Relaxed structures: P-6m2 TaN(10-10) on Fm-3m SrTe(100)

5 cells of TaN(10-10) on 2 of SrTe(100), with [2-423] along [001]; the film is strained by +3.7% and +1.9% in the plane and −0.9% along its normal. The learned potential PET-MAD placed the film on the substrate, for up to three pairs of terminations. DFT then relaxed up to 6 Å on each side of the interface, with the rest of the substrate held and the rest of the film rigid, and the same atoms of each slab alone.

The interface (25 N, 12 Sr, 25 Ta and 12 Te atoms), relaxed in r2SCAN+rVV10:
74
Lattice="4.723 4.723 0 -4.723 4.723 0 0 0 43.2" pbc="T T F"
Te 0.004 0.004 6.51
Te 0.004 4.727 6.51
Sr -2.355 2.364 6.636
Sr -2.355 7.087 6.636
Te -2.358 2.366 9.895
Te 2.365 2.366 9.895
Sr -4.716 4.728 9.852
Sr 0.007 4.728 9.852
Te 0 0 13.202
Sr -2.361 2.361 13.202
Sr 2.361 2.361 13.202
Te 0 4.723 13.202
Sr 0 0 16.541
Te -2.362 2.362 16.541
Te 2.361 2.361 16.541
Sr 0 4.723 16.541
Sr 2.36 7.08 19.82
Te -0.002 4.718 19.897
Sr -2.364 7.08 19.898
Te -0.002 9.441 19.889
Te 2.358 7.077 23.092
Te -2.366 7.074 23.233
Sr -0.003 4.713 23.291
Sr -0.005 9.438 23.257
N 0.41 1.367 25.982
N 1.367 4.286 25.988
N -1.387 5.128 25.988
N -0.429 8.046 25.983
N 2.352 7.068 26.149
Ta -2.371 7.068 26.467
Ta -0.492 3.288 26.646
Ta -3.311 4.235 26.647
Ta 3.291 5.177 26.647
Ta 0.472 6.125 26.648
N 0.933 2.813 28.331
N -0.952 6.6 28.332
N -1.894 3.779 28.377
N 1.874 5.634 28.377
N -0.01 9.43 28.361
Ta -0.952 1.871 29.188
Ta 2.819 3.75 29.162
Ta -0.01 4.706 29.184
Ta -2.839 5.663 29.162
Ta 0.933 7.542 29.188
N 0.462 1.401 30.852
N 1.407 4.234 30.852
N -1.427 5.179 30.852
N 2.352 7.068 30.852
N -0.482 8.013 30.852
Ta -0.482 3.29 31.691
Ta -3.316 4.234 31.691
Ta 3.296 5.179 31.691
Ta 0.462 6.123 31.691
Ta -2.371 7.068 31.691
N 0.932 2.816 33.358
N -1.902 3.761 33.358
N 1.877 5.65 33.358
N -0.957 6.595 33.358
N -0.012 9.429 33.358
Ta -0.948 1.874 34.206
Ta 2.83 3.763 34.206
Ta -0.004 4.708 34.206
Ta -2.838 5.652 34.206
Ta 0.941 7.542 34.206
N 0.466 1.403 35.892
N 1.411 4.237 35.892
N -1.423 5.182 35.892
N 2.355 7.071 35.892
N -0.478 8.016 35.892
Ta -0.478 3.292 36.651
Ta -3.312 4.237 36.651
Ta 3.3 5.181 36.651
Ta 0.466 6.126 36.651
Ta -2.367 7.07 36.651

The strained slab of P-6m2 TaN(10-10) alone (25 N and 25 Ta atoms), relaxed in r2SCAN+rVV10:
50
Lattice="4.723 4.723 0 -4.723 4.723 0 0 0 24" pbc="T T F"
N 0.461 1.402 6.71
N 1.406 4.236 6.71
N -1.428 5.18 6.71
N 2.35 7.069 6.71
N -0.484 8.014 6.71
Ta -0.484 3.291 7.28
Ta -3.317 4.236 7.28
Ta 3.295 5.18 7.28
Ta 0.461 6.125 7.28
Ta -2.373 7.07 7.28
N 0.933 2.819 9.036
N -1.901 3.764 9.036
N 1.878 5.653 9.036
N -0.956 6.597 9.036
N -0.012 9.431 9.036
Ta -0.956 1.874 9.853
Ta 2.822 3.764 9.853
Ta -0.011 4.708 9.853
Ta -2.845 5.653 9.853
Ta 0.933 7.542 9.853
N 0.461 1.402 11.529
N 1.405 4.236 11.529
N -1.428 5.181 11.529
N 2.35 7.07 11.529
N -0.484 8.014 11.529
Ta -0.484 3.291 12.367
Ta -3.318 4.236 12.367
Ta 3.295 5.181 12.367
Ta 0.461 6.125 12.367
Ta -2.373 7.07 12.367
N 0.931 2.818 14.034
N -1.903 3.763 14.034
N 1.875 5.652 14.034
N -0.959 6.596 14.034
N -0.014 9.43 14.034
Ta -0.95 1.876 14.883
Ta 2.828 3.765 14.883
Ta -0.005 4.71 14.883
Ta -2.839 5.654 14.883
Ta 0.939 7.543 14.883
N 0.465 1.405 16.569
N 1.409 4.239 16.569
N -1.425 5.184 16.569
N 2.354 7.073 16.569
N -0.48 8.017 16.569
Ta -0.48 3.294 17.327
Ta -3.314 4.238 17.327
Ta 3.299 5.183 17.327
Ta 0.465 6.128 17.327
Ta -2.369 7.072 17.327
